Relaxed structures from a DFT study of an adatom of O on free-standing monolayer GaSe

They can include metastable forms and reference structures, such as a clean host or a free molecule. Learned potentials proposed many of the starting structures, and made any amorphous part.

A slab (Ga72OSe72, charge -1, net moment 1 μB), relaxed in HSE06:
145
Lattice="22.6561 0 0 -11.328 19.6207 0 0 0 21" pbc="T T F"
Se 11.313 2.182 7.842
Se 15.099 2.183 7.848
Se 13.205 5.454 7.845
Se 16.99 5.452 7.85
Se -3.763 8.71 7.845
Se 15.097 8.723 7.848
Se -5.652 11.98 7.836
Se -3.764 15.243 7.843
Se 0.014 15.253 7.845
Se -5.641 18.498 7.82
Se -1.885 18.524 7.829
Se 1.885 18.528 7.84
Se 3.751 2.178 7.913
Se 7.525 2.185 7.866
Se 18.887 2.187 7.872
Se -1.875 5.437 7.881
Se 1.89 5.427 7.924
Se 5.656 5.445 7.898
Se 9.428 5.454 7.859
Se 0.013 8.707 7.874
Se 3.783 8.716 7.881
Se 7.554 8.73 7.876
Se 11.32 8.728 7.863
Se -1.873 11.978 7.852
Se 1.903 11.985 7.864
Se 5.679 11.997 7.88
Se 9.453 12.012 7.893
Se 13.205 11.998 7.87
Se -7.562 15.263 7.915
Se 3.793 15.261 7.868
Se 7.577 15.274 7.904
Se 5.661 18.529 7.855
Se 0.014 2.138 8.01
Se 11.359 15.295 7.972
Se -9.453 18.536 7.994
Se 9.461 18.546 7.97
Ga 18.86 0.009 9.038
Ga 9.42 3.266 9.004
Ga 13.203 3.269 8.993
Ga 16.99 3.27 9.006
Ga -3.771 6.532 9.007
Ga 0.005 6.531 9.046
Ga 7.546 6.544 9.028
Ga 11.318 6.541 9.006
Ga 15.098 6.54 8.996
Ga -5.656 9.801 8.99
Ga -1.879 9.801 9.008
Ga 1.896 9.807 9.026
Ga 5.668 9.815 9.031
Ga 9.441 9.825 9.028
Ga 13.213 9.816 9.011
Ga -7.539 13.06 9.006
Ga -3.766 13.072 8.998
Ga 0.01 13.077 9.005
Ga 3.786 13.083 9.022
Ga 7.56 13.094 9.046
Ga -1.881 16.348 8.989
Ga -5.639 16.352 9.012
Ga 1.895 16.353 9.001
Ga 5.676 16.362 9.032
Ga -3.787 19.603 8.988
Ga -0.01 19.616 8.988
Ga 3.769 19.619 8.997
Ga 1.901 3.247 9.125
Ga 5.638 3.254 9.056
Ga 20.761 3.266 9.068
Ga 3.773 6.538 9.051
Ga 11.339 13.097 9.066
Ga -9.403 16.377 9.148
Ga 9.445 16.372 9.102
Ga -7.504 19.611 9.107
Ga -11.298 19.6 9.249
Ga 13.197 3.27 11.449
Ga -5.647 9.786 11.445
Ga -1.877 16.352 11.447
Ga -3.809 19.607 11.442
Ga -0.024 19.618 11.443
Ga 15.069 0 11.452
Ga 18.807 0.013 11.484
Ga 5.636 3.261 11.516
Ga 9.419 3.265 11.459
Ga 16.976 3.277 11.462
Ga 20.736 3.305 11.518
Ga -3.781 6.547 11.462
Ga -0.002 6.547 11.503
Ga 11.317 6.54 11.461
Ga 15.093 6.541 11.451
Ga 3.777 6.552 11.506
Ga 7.547 6.552 11.483
Ga -1.883 9.809 11.464
Ga 1.894 9.816 11.482
Ga 5.668 9.822 11.487
Ga 9.44 9.826 11.484
Ga 13.212 9.812 11.467
Ga 15.15 12.996 11.454
Ga -3.763 13.073 11.455
Ga 0.009 13.083 11.46
Ga 3.781 13.086 11.477
Ga 7.557 13.098 11.501
Ga 11.335 13.107 11.521
Ga -5.626 16.363 11.469
Ga 1.889 16.355 11.457
Ga 5.664 16.365 11.491
Ga 3.537 0.036 11.559
Ga 1.89 3.271 11.579
Ga -9.32 16.265 11.617
Ga 9.437 16.409 11.555
Ga 0.016 0.062 11.723
Se 7.554 2.165 12.616
Se 11.315 2.178 12.6
Se 15.078 2.185 12.602
Se 18.833 2.201 12.642
Se 9.439 5.447 12.618
Se 13.207 5.449 12.604
Se 5.676 5.47 12.645
Se 16.975 5.462 12.608
Se -3.773 8.718 12.614
Se 0 8.74 12.634
Se 3.782 8.742 12.644
Se 7.558 8.733 12.637
Se 11.329 8.716 12.62
Se 15.107 8.717 12.602
Se -5.621 11.936 12.616
Se -1.876 11.989 12.61
Se 1.89 11.999 12.625
Se 5.663 11.999 12.639
Se 13.235 11.976 12.635
Se -7.412 15.113 12.646
Se -3.739 15.247 12.607
Se 0.008 15.262 12.606
Se 3.767 15.266 12.622
Se -5.665 18.534 12.593
Se -1.897 18.529 12.594
Se 1.857 18.535 12.605
Se 5.59 18.542 12.637
Se 3.79 2.23 12.743
Se -0.059 2.308 12.73
Se -1.917 5.496 12.651
Se 1.888 5.498 12.674
Se 9.443 11.994 12.652
Se 7.538 15.265 12.661
Se 11.336 15.272 12.691
Se 9.28 18.573 12.682
Se -8.933 18.11 13.18
O -10.538 18.821 13.179

A slab (Ga72OSe72, charge -2), relaxed in r2SCAN+rVV10:
145
Lattice="22.5035 0 0 -11.2517 19.4886 0 0 0 21" pbc="T T F"
Se 3.722 2.166 7.945
Se 11.223 2.161 7.893
Se 14.984 2.167 7.871
Se 18.753 2.174 7.889
Se -1.865 5.407 7.9
Se 5.621 5.404 7.943
Se 9.358 5.404 7.911
Se 13.108 5.414 7.88
Se 16.869 5.417 7.867
Se -3.737 8.655 7.862
Se 0.02 8.651 7.897
Se 3.765 8.654 7.915
Se 7.511 8.668 7.918
Se 11.244 8.666 7.902
Se 14.993 8.666 7.876
Se -5.608 11.902 7.865
Se -1.853 11.901 7.879
Se 1.897 11.904 7.897
Se 5.648 11.913 7.906
Se 9.401 11.935 7.928
Se 13.121 11.925 7.906
Se -3.738 15.148 7.917
Se 0.012 15.152 7.893
Se 3.768 15.155 7.897
Se 7.531 15.164 7.933
Se -5.61 18.371 7.915
Se -1.893 18.399 7.921
Se 1.856 18.399 7.872
Se 5.598 18.404 7.873
Se 9.319 18.392 7.855
Se 0.01 2.138 7.999
Se 7.468 2.138 7.952
Se 1.878 5.386 7.956
Se -7.481 15.171 7.979
Se 11.295 15.202 8.01
Se -9.419 18.421 7.995
Ga 13.107 3.241 9.036
Ga 16.872 3.244 9.028
Ga -3.747 6.489 9.028
Ga 14.994 6.495 9.027
Ga -5.614 9.739 9.019
Ga -1.863 9.735 9.033
Ga 13.125 9.758 9.049
Ga -3.734 12.978 9.045
Ga 0.016 12.988 9.047
Ga 1.887 16.241 9.046
Ga 3.731 19.483 9.031
Ga 7.486 19.48 9.047
Ga -1.87 3.237 9.084
Ga 5.581 3.221 9.11
Ga 9.345 3.23 9.075
Ga 0.007 6.484 9.075
Ga 3.742 6.487 9.093
Ga 7.492 6.496 9.08
Ga 11.236 6.493 9.052
Ga 1.888 9.739 9.06
Ga 5.634 9.752 9.07
Ga 9.383 9.767 9.072
Ga -7.479 12.978 9.054
Ga 3.77 12.995 9.057
Ga 7.517 13.006 9.083
Ga 11.271 13.029 9.113
Ga -5.593 16.246 9.142
Ga -1.865 16.232 9.072
Ga 5.644 16.253 9.06
Ga 9.386 16.301 9.123
Ga -3.782 19.45 9.13
Ga -0.011 19.478 9.053
Ga 1.872 3.204 9.179
Ga -9.327 16.311 9.183
Ga 11.147 19.44 9.239
Ga -7.463 19.463 9.179
Ga 2.874 0.304 11.394
Ga -5.602 9.715 11.449
Ga 5.575 3.214 11.544
Ga 9.337 3.219 11.505
Ga 13.103 3.24 11.466
Ga 16.861 3.249 11.458
Ga 20.598 3.273 11.512
Ga -0.007 6.513 11.506
Ga 3.752 6.514 11.524
Ga 7.493 6.503 11.51
Ga 11.235 6.49 11.483
Ga 14.991 6.494 11.458
Ga 18.747 6.501 11.458
Ga -1.862 9.738 11.464
Ga 1.89 9.749 11.492
Ga 5.642 9.768 11.501
Ga 9.389 9.777 11.504
Ga 13.124 9.753 11.481
Ga -7.433 12.903 11.474
Ga -3.713 12.964 11.474
Ga 0.024 12.989 11.478
Ga 3.776 13.002 11.489
Ga 7.527 13.028 11.511
Ga 11.286 13.066 11.543
Ga -1.85 16.229 11.505
Ga 1.898 16.242 11.478
Ga 5.656 16.262 11.495
Ga -0.011 19.469 11.481
Ga 3.728 19.482 11.459
Ga 7.495 19.474 11.478
Ga 1.847 3.302 11.621
Ga -9.17 16.199 11.628
Ga -5.543 16.278 11.583
Ga 9.418 16.394 11.563
Ga -3.845 19.402 11.568
Ga 0.311 0.156 11.656
Se 11.243 2.157 12.637
Se 14.979 2.168 12.614
Se 18.701 2.18 12.626
Se 13.12 5.411 12.623
Se 16.861 5.422 12.612
Se -1.911 5.462 12.648
Se -3.741 8.653 12.62
Se 0.002 8.687 12.646
Se 11.257 8.657 12.643
Se 15.009 8.656 12.613
Se -5.565 11.834 12.637
Se -1.839 11.885 12.631
Se 1.898 11.916 12.641
Se 0.043 15.144 12.641
Se 3.772 15.164 12.638
Se -1.845 18.393 12.65
Se 1.871 18.404 12.636
Se 5.575 18.427 12.63
Se 7.483 2.139 12.668
Se 5.631 5.428 12.67
Se 9.372 5.405 12.651
Se 1.866 5.52 12.713
Se 3.77 8.695 12.662
Se 7.517 8.682 12.658
Se 5.646 11.928 12.659
Se 9.402 11.936 12.671
Se 13.155 11.897 12.655
Se -7.341 14.976 12.686
Se -3.668 15.082 12.661
Se 7.529 15.182 12.652
Se 11.306 15.229 12.686
Se 9.252 18.484 12.717
Se 3.726 2.222 12.755
Se -0.083 2.326 12.772
Se -5.539 18.305 12.814
Se -8.796 18.071 13.145
O -10.545 18.501 13.123

A slab (Ga72OSe72), relaxed in r2SCAN+rVV10:
145
Lattice="22.5035 0 0 -11.2517 19.4886 0 0 0 21" pbc="T T F"
Se 0.012 2.288 7.881
Se 9.278 18.335 7.882
Se -9.326 18.377 8.039
Se 3.746 2.173 8.149
Se 7.502 2.168 8.123
Se 11.256 2.165 8.128
Se 15.011 2.164 8.117
Se -1.878 5.413 8.143
Se 5.63 5.416 8.118
Se 9.38 5.413 8.126
Se 13.131 5.411 8.126
Se 16.883 5.407 8.117
Se -3.75 8.663 8.124
Se 0 8.668 8.117
Se 3.75 8.664 8.123
Se 7.501 8.661 8.129
Se 11.254 8.659 8.126
Se 15.005 8.658 8.128
Se -5.628 11.911 8.125
Se -1.878 11.912 8.127
Se 1.874 11.911 8.127
Se 5.624 11.909 8.123
Se 9.376 11.905 8.118
Se 13.126 11.908 8.123
Se -7.508 15.159 8.137
Se -3.754 15.16 8.123
Se -0.003 15.16 8.127
Se 3.745 15.155 8.117
Se 11.243 15.158 8.149
Se -5.63 18.411 8.136
Se -1.878 18.407 8.125
Se 1.875 18.405 8.124
Se 5.626 18.409 8.144
Se 18.781 2.15 8.177
Se 1.88 5.412 8.156
Se 7.505 15.154 8.156
Ga 22.439 0.039 8.782
Ga 3.736 0.003 9.285
Ga 7.504 0.005 9.286
Ga 15 0.004 9.286
Ga -1.798 3.218 9.277
Ga 1.822 3.217 9.274
Ga 9.379 3.248 9.285
Ga 13.137 3.245 9.284
Ga 16.881 3.247 9.286
Ga 5.634 3.259 9.288
Ga -0.005 6.509 9.287
Ga 3.762 6.502 9.288
Ga 7.503 6.495 9.285
Ga 11.256 6.494 9.286
Ga 15.01 6.489 9.284
Ga 18.749 6.496 9.286
Ga -5.623 9.745 9.285
Ga -1.874 9.744 9.284
Ga 1.873 9.744 9.285
Ga 5.623 9.746 9.285
Ga 9.379 9.743 9.285
Ga 13.129 9.741 9.285
Ga -3.753 12.994 9.285
Ga -0.002 12.994 9.286
Ga 3.75 12.994 9.285
Ga 7.502 12.979 9.288
Ga 11.247 12.979 9.287
Ga 15 12.987 9.287
Ga -5.625 16.241 9.287
Ga -1.878 16.242 9.286
Ga 1.876 16.24 9.284
Ga 5.612 16.238 9.287
Ga 9.377 16.303 9.273
Ga 13.117 16.252 9.285
Ga 7.567 19.44 9.274
Ga 0.001 19.486 9.285
O 22.079 0.252 10.502
Ga 3.736 0.004 11.718
Ga 7.504 0.005 11.716
Ga 15.001 0.004 11.714
Ga -1.798 3.217 11.721
Ga 1.823 3.217 11.728
Ga 9.38 3.248 11.717
Ga 13.138 3.245 11.717
Ga 16.882 3.246 11.712
Ga 5.635 3.259 11.716
Ga -0.005 6.509 11.714
Ga 3.762 6.502 11.714
Ga 7.503 6.495 11.718
Ga 11.256 6.494 11.716
Ga 15.011 6.489 11.717
Ga 18.749 6.496 11.714
Ga -5.623 9.745 11.717
Ga -1.874 9.744 11.717
Ga 1.873 9.744 11.717
Ga 5.623 9.746 11.718
Ga 9.379 9.743 11.718
Ga 13.129 9.741 11.717
Ga -3.753 12.994 11.717
Ga -0.002 12.993 11.717
Ga 3.75 12.994 11.717
Ga 7.502 12.979 11.714
Ga 11.247 12.979 11.715
Ga 15 12.987 11.717
Ga -5.625 16.241 11.716
Ga -1.878 16.242 11.718
Ga 1.876 16.24 11.717
Ga 5.612 16.238 11.714
Ga 9.379 16.302 11.728
Ga 13.118 16.252 11.718
Ga 7.568 19.438 11.719
Ga 0.001 19.486 11.717
Ga 22.439 0.039 12.221
Se 18.782 2.149 12.82
Se 1.88 5.412 12.846
Se 7.505 15.154 12.845
Se 3.746 2.173 12.854
Se 7.502 2.168 12.88
Se 11.257 2.165 12.874
Se 15.012 2.164 12.882
Se -1.878 5.412 12.856
Se 5.63 5.416 12.885
Se 9.38 5.413 12.877
Se 13.131 5.411 12.875
Se 16.883 5.406 12.882
Se -3.75 8.662 12.877
Se 0 8.667 12.884
Se 3.75 8.664 12.88
Se 7.501 8.661 12.874
Se 11.254 8.659 12.877
Se 15.005 8.658 12.874
Se -5.628 11.911 12.878
Se -1.878 11.911 12.875
Se 1.874 11.91 12.875
Se 5.624 11.909 12.879
Se 9.376 11.905 12.884
Se 13.126 11.908 12.88
Se -7.508 15.159 12.867
Se -3.754 15.16 12.88
Se -0.003 15.16 12.875
Se 3.746 15.155 12.884
Se 11.243 15.158 12.853
Se -5.63 18.412 12.867
Se -1.877 18.407 12.878
Se 1.876 18.406 12.877
Se 5.628 18.41 12.854
Se -9.326 18.377 12.964
Se 0.012 2.289 13.119
Se 9.277 18.335 13.117

A slab (Ga72OSe72), relaxed in HSE06:
145
Lattice="22.6561 0 0 -11.328 19.6207 0 0 0 21" pbc="T T F"
Se 0.009 2.3 7.887
Se 9.342 18.465 7.888
Se -9.382 18.497 8.008
Se 3.769 2.186 8.146
Se 7.552 2.183 8.116
Se 11.331 2.181 8.122
Se 15.11 2.18 8.113
Se -1.891 5.45 8.136
Se 13.218 5.449 8.12
Se 16.996 5.446 8.113
Se 1.892 5.451 8.145
Se 5.666 5.453 8.113
Se 9.442 5.451 8.12
Se -3.777 8.722 8.118
Se -0.001 8.727 8.113
Se 3.775 8.723 8.117
Se 7.551 8.721 8.122
Se 11.329 8.719 8.12
Se 15.105 8.719 8.122
Se -5.666 11.992 8.118
Se -1.891 11.993 8.121
Se 1.886 11.992 8.121
Se 5.661 11.991 8.117
Se 9.439 11.988 8.113
Se 13.214 11.99 8.116
Se -7.559 15.262 8.131
Se -3.779 15.263 8.117
Se -0.003 15.263 8.121
Se 3.771 15.259 8.113
Se 7.554 15.258 8.145
Se 11.32 15.264 8.145
Se -5.668 18.537 8.131
Se -1.89 18.533 8.118
Se 1.887 18.531 8.118
Se 5.664 18.534 8.136
Se 18.904 2.167 8.166
Ga 22.606 0.031 8.769
Ga 3.756 -0.002 9.27
Ga 7.555 0.006 9.273
Ga 11.328 -0.001 9.272
Ga 15.101 0.004 9.273
Ga -1.82 3.243 9.264
Ga 1.836 3.245 9.262
Ga 5.672 3.28 9.274
Ga 9.442 3.271 9.272
Ga 13.224 3.269 9.271
Ga 16.994 3.27 9.274
Ga 3.785 6.547 9.274
Ga 7.553 6.54 9.272
Ga 11.331 6.539 9.272
Ga 15.11 6.535 9.271
Ga 18.876 6.541 9.273
Ga -0.004 6.552 9.274
Ga -5.663 9.812 9.272
Ga -1.888 9.811 9.271
Ga 1.886 9.811 9.272
Ga 5.661 9.813 9.272
Ga 9.441 9.81 9.272
Ga 13.216 9.809 9.272
Ga -3.779 13.083 9.272
Ga -0.002 13.083 9.272
Ga 3.775 13.083 9.271
Ga 7.551 13.07 9.274
Ga 11.324 13.07 9.274
Ga 15.101 13.076 9.274
Ga 5.652 16.35 9.274
Ga -9.448 16.369 9.27
Ga -5.663 16.351 9.274
Ga -1.891 16.353 9.272
Ga 1.888 16.352 9.271
Ga 9.437 16.409 9.261
Ga 7.61 19.577 9.263
O 22.321 0.2 10.501
Ga 3.756 -0.002 11.731
Ga 7.555 0.006 11.727
Ga 11.328 -0.001 11.728
Ga 15.102 0.004 11.726
Ga -1.82 3.243 11.735
Ga 1.837 3.245 11.739
Ga 5.672 3.28 11.727
Ga 9.442 3.271 11.729
Ga 13.224 3.268 11.728
Ga 16.994 3.269 11.724
Ga 3.785 6.547 11.726
Ga 7.553 6.54 11.729
Ga 11.331 6.539 11.728
Ga 15.11 6.535 11.728
Ga 18.876 6.541 11.726
Ga -0.005 6.552 11.726
Ga -5.663 9.812 11.728
Ga -1.888 9.811 11.728
Ga 1.886 9.811 11.728
Ga 5.661 9.813 11.729
Ga 9.441 9.81 11.729
Ga 13.217 9.809 11.728
Ga -3.779 13.083 11.728
Ga -0.002 13.083 11.728
Ga 3.775 13.083 11.728
Ga 7.551 13.071 11.726
Ga 11.324 13.069 11.726
Ga 15.101 13.076 11.728
Ga 5.652 16.35 11.726
Ga -9.448 16.369 11.731
Ga -5.663 16.351 11.728
Ga -1.891 16.353 11.728
Ga 1.888 16.352 11.728
Ga 9.437 16.408 11.738
Ga 7.61 19.576 11.734
Ga 22.605 0.031 12.233
Se 18.904 2.167 12.832
Se 3.769 2.186 12.856
Se 7.552 2.183 12.884
Se 11.331 2.181 12.878
Se 15.111 2.18 12.886
Se -1.891 5.45 12.863
Se 13.219 5.449 12.88
Se 16.996 5.445 12.886
Se 1.891 5.451 12.855
Se 5.666 5.453 12.887
Se 9.442 5.451 12.881
Se -3.777 8.722 12.881
Se -0.001 8.727 12.887
Se 3.775 8.723 12.883
Se 7.551 8.721 12.879
Se 11.329 8.719 12.881
Se 15.106 8.718 12.878
Se -5.666 11.992 12.882
Se -1.891 11.993 12.879
Se 1.886 11.992 12.879
Se 5.661 11.991 12.883
Se 9.439 11.988 12.887
Se 13.214 11.99 12.884
Se -7.559 15.262 12.87
Se -3.779 15.263 12.884
Se -0.003 15.263 12.879
Se 3.771 15.259 12.887
Se 7.554 15.258 12.855
Se 11.32 15.264 12.856
Se -5.668 18.537 12.87
Se -1.89 18.533 12.882
Se 1.887 18.531 12.881
Se 5.664 18.535 12.863
Se -9.382 18.498 12.993
Se 0.008 2.301 13.113
Se 9.341 18.465 13.112

A slab (Ga72OSe72), relaxed in HSE06:
145
Lattice="22.6561 0 0 -11.328 19.6207 0 0 0 21" pbc="T T F"
Se 7.534 2.183 7.926
Se 11.313 2.184 7.9
Se 15.09 2.185 7.898
Se 18.867 2.185 7.918
Se -1.889 5.449 7.912
Se 5.653 5.434 7.948
Se 9.426 5.453 7.92
Se 13.199 5.458 7.9
Se 16.979 5.457 7.898
Se -3.774 8.72 7.893
Se 0.009 8.704 7.923
Se 3.78 8.706 7.932
Se 7.55 8.719 7.935
Se 11.316 8.728 7.92
Se 15.091 8.729 7.901
Se -5.656 11.986 7.892
Se -1.875 11.98 7.903
Se 1.902 11.98 7.915
Se 5.676 11.99 7.932
Se 9.446 12.003 7.949
Se 13.202 12.001 7.927
Se -7.549 15.262 7.945
Se -3.764 15.251 7.905
Se 0.014 15.251 7.903
Se 3.793 15.257 7.923
Se -5.665 18.525 7.945
Se -1.881 18.523 7.891
Se 1.889 18.526 7.892
Se 5.664 18.529 7.913
Se -0.014 2.139 8.047
Se 3.758 2.159 7.986
Se 1.884 5.423 7.957
Se 7.571 15.274 7.957
Se 11.334 15.282 7.984
Se 9.467 18.56 8.048
Se -9.456 18.538 8.06
Ga 11.332 0 9.044
Ga 16.992 9.805 9.045
Ga 15.096 0.004 9.051
Ga 18.843 0.022 9.101
Ga 1.878 3.262 9.148
Ga 5.654 3.259 9.112
Ga 9.43 3.271 9.068
Ga 13.202 3.276 9.05
Ga 16.973 3.279 9.057
Ga 20.728 3.289 9.1
Ga -0.008 6.528 9.088
Ga 3.769 6.531 9.098
Ga 7.544 6.537 9.087
Ga 11.317 6.544 9.066
Ga 15.09 6.546 9.051
Ga 18.87 6.543 9.051
Ga -1.886 9.799 9.057
Ga 1.893 9.802 9.076
Ga 5.663 9.808 9.086
Ga 9.436 9.815 9.087
Ga 13.208 9.815 9.069
Ga -7.541 13.06 9.061
Ga -3.766 13.067 9.052
Ga 0.011 13.072 9.059
Ga 3.783 13.077 9.076
Ga 7.554 13.087 9.098
Ga 11.33 13.091 9.111
Ga -9.421 16.332 9.144
Ga -5.641 16.336 9.075
Ga -1.873 16.345 9.052
Ga 1.897 16.351 9.057
Ga 5.669 16.36 9.088
Ga 9.44 16.359 9.147
Ga -7.527 19.608 9.146
Ga -3.754 19.618 9.059
Ga -11.317 19.613 9.278
Ga 11.342 0 11.5
Ga 15.072 0.007 11.507
Ga 18.778 0.028 11.549
Ga 9.432 3.272 11.524
Ga 13.198 3.279 11.506
Ga 16.957 3.288 11.514
Ga 20.689 3.344 11.547
Ga -0.013 6.537 11.546
Ga 7.544 6.535 11.543
Ga 11.317 6.544 11.523
Ga 15.085 6.549 11.506
Ga 18.855 6.563 11.507
Ga -1.885 9.8 11.514
Ga 1.892 9.805 11.532
Ga 5.662 9.809 11.542
Ga 9.437 9.815 11.543
Ga 13.208 9.813 11.525
Ga 16.996 9.797 11.501
Ga -7.514 13.015 11.512
Ga -3.754 13.055 11.509
Ga 0.014 13.07 11.515
Ga 3.78 13.076 11.532
Ga -5.595 16.309 11.528
Ga -1.856 16.341 11.509
Ga 1.897 16.35 11.514
Ga 5.658 16.36 11.546
Ga -3.699 19.617 11.51
Ga 5.646 3.25 11.57
Ga 1.851 3.265 11.6
Ga 3.769 6.536 11.554
Ga 7.55 13.085 11.554
Ga 11.333 13.101 11.57
Ga -9.354 16.247 11.597
Ga 9.424 16.379 11.599
Ga -7.417 19.589 11.599
Ga 22.495 0.094 11.752
Se 3.758 2.151 12.742
Se 7.561 2.164 12.688
Se 11.322 2.177 12.662
Se 15.074 2.188 12.661
Se 18.819 2.214 12.696
Se 5.659 5.441 12.705
Se 9.438 5.447 12.684
Se -1.937 5.51 12.699
Se 1.881 5.464 12.717
Se 13.205 5.454 12.666
Se 16.968 5.469 12.661
Se -3.784 8.728 12.667
Se -0.001 8.723 12.681
Se 3.775 8.721 12.696
Se 7.55 8.718 12.694
Se 11.327 8.72 12.684
Se 15.102 8.724 12.663
Se -5.631 11.954 12.672
Se -1.871 11.976 12.667
Se 1.892 11.985 12.681
Se 5.661 11.987 12.696
Se 9.442 11.995 12.705
Se 13.232 11.988 12.689
Se -7.445 15.158 12.7
Se -3.72 15.226 12.675
Se 0.019 15.249 12.666
Se 3.771 15.256 12.681
Se 7.534 15.257 12.717
Se 11.34 15.284 12.743
Se -5.517 18.486 12.701
Se -1.84 18.517 12.671
Se 1.878 18.53 12.667
Se 5.588 18.539 12.699
Se -0.113 2.332 12.755
Se 9.256 18.548 12.755
Se -8.896 18.213 13.028
O -10.393 19.099 13.109

A slab (Ga72OSe72, charge -1, net moment 1 μB), relaxed in HSE06:
145
Lattice="22.6561 0 0 -11.328 19.6207 0 0 0 21" pbc="T T F"
Se 11.31 2.187 7.847
Se 13.202 5.459 7.849
Se -3.766 8.715 7.848
Se -5.654 11.984 7.84
Se -3.766 15.247 7.847
Se 0.011 15.257 7.849
Se -5.644 18.502 7.822
Se -1.889 18.529 7.834
Se 1.881 18.533 7.844
Se 3.75 2.184 7.914
Se 7.522 2.19 7.87
Se 15.096 2.187 7.851
Se 18.884 2.192 7.873
Se -1.877 5.441 7.884
Se 1.887 5.431 7.927
Se 5.654 5.451 7.901
Se 9.425 5.459 7.863
Se 16.987 5.457 7.852
Se 0.01 8.712 7.877
Se 3.78 8.721 7.885
Se 7.551 8.734 7.879
Se 11.317 8.732 7.867
Se 15.094 8.728 7.851
Se -1.876 11.983 7.856
Se 1.9 11.989 7.868
Se 5.676 12.001 7.883
Se 9.45 12.017 7.897
Se 13.202 12.003 7.873
Se -7.564 15.268 7.918
Se 3.79 15.265 7.871
Se 7.574 15.278 7.906
Se 5.657 18.534 7.856
Se 0.012 2.143 8.011
Se 11.356 15.3 7.975
Se -9.455 18.541 7.997
Se 9.457 18.551 7.972
Ga 11.314 0 8.993
Ga 15.094 0.003 9
Ga 18.857 0.014 9.039
Ga 9.417 3.27 9.009
Ga 13.201 3.274 8.997
Ga 16.987 3.275 9.009
Ga -3.774 6.536 9.009
Ga 0.002 6.536 9.049
Ga 7.544 6.549 9.032
Ga 11.315 6.546 9.01
Ga 15.096 6.545 8.999
Ga -5.659 9.806 8.993
Ga -1.882 9.806 9.012
Ga 1.893 9.811 9.029
Ga 5.665 9.82 9.034
Ga 9.438 9.829 9.032
Ga 13.21 9.821 9.014
Ga -7.541 13.064 9.009
Ga -3.769 13.076 9.002
Ga 0.007 13.082 9.008
Ga 3.782 13.087 9.025
Ga 7.557 13.099 9.048
Ga -5.642 16.357 9.016
Ga -1.885 16.353 8.994
Ga 1.891 16.357 9.004
Ga 5.673 16.367 9.033
Ga -3.791 19.607 8.992
Ga 1.899 3.25 9.127
Ga 5.635 3.259 9.06
Ga 20.759 3.27 9.07
Ga 3.77 6.543 9.054
Ga 11.337 13.102 9.069
Ga 9.441 16.377 9.104
Ga -7.506 19.617 9.109
Ga -9.405 16.382 9.15
Ga -11.3 19.606 9.25
Ga 11.3 0.002 11.448
Ga -5.65 9.79 11.448
Ga -3.813 19.612 11.446
Ga 15.065 0.005 11.455
Ga 18.802 0.018 11.485
Ga 5.635 3.267 11.519
Ga 9.417 3.27 11.464
Ga 13.195 3.275 11.453
Ga 16.973 3.283 11.465
Ga 20.734 3.308 11.52
Ga 11.314 6.544 11.465
Ga 15.09 6.545 11.454
Ga -3.784 6.551 11.465
Ga -0.005 6.552 11.506
Ga 3.774 6.557 11.51
Ga 7.544 6.558 11.487
Ga -1.886 9.814 11.468
Ga 1.891 9.82 11.486
Ga 5.665 9.826 11.49
Ga 9.438 9.832 11.488
Ga 13.209 9.816 11.47
Ga 15.148 13 11.457
Ga -3.766 13.078 11.459
Ga 0.006 13.087 11.464
Ga 3.778 13.091 11.48
Ga 7.555 13.102 11.504
Ga 11.333 13.113 11.524
Ga -5.63 16.366 11.472
Ga -1.88 16.357 11.451
Ga 1.886 16.36 11.461
Ga 5.661 16.369 11.493
Ga 3.536 0.045 11.561
Ga 1.887 3.274 11.581
Ga -9.321 16.27 11.618
Ga 9.434 16.414 11.557
Ga 0.007 0.064 11.723
Se 7.551 2.169 12.62
Se 11.313 2.182 12.605
Se 15.076 2.19 12.605
Se 18.83 2.205 12.643
Se 5.673 5.476 12.649
Se 9.436 5.452 12.622
Se 13.205 5.454 12.608
Se 16.972 5.467 12.611
Se -3.775 8.722 12.617
Se -0.003 8.745 12.638
Se 3.779 8.747 12.648
Se 7.556 8.739 12.64
Se 11.326 8.721 12.624
Se 15.104 8.722 12.605
Se -5.624 11.939 12.62
Se -1.879 11.994 12.614
Se 1.888 12.004 12.629
Se 5.661 12.004 12.642
Se 13.232 11.981 12.637
Se -7.416 15.116 12.649
Se -3.743 15.252 12.611
Se 0.005 15.267 12.61
Se 3.765 15.271 12.625
Se -5.67 18.539 12.597
Se -1.901 18.534 12.599
Se 1.854 18.54 12.608
Se 5.587 18.547 12.639
Se 3.788 2.237 12.747
Se -0.061 2.31 12.734
Se -1.92 5.499 12.653
Se 1.885 5.502 12.676
Se 9.44 12 12.655
Se 7.536 15.27 12.663
Se 11.335 15.278 12.694
Se 9.275 18.577 12.683
Se -8.936 18.119 13.178
O -10.546 18.815 13.174
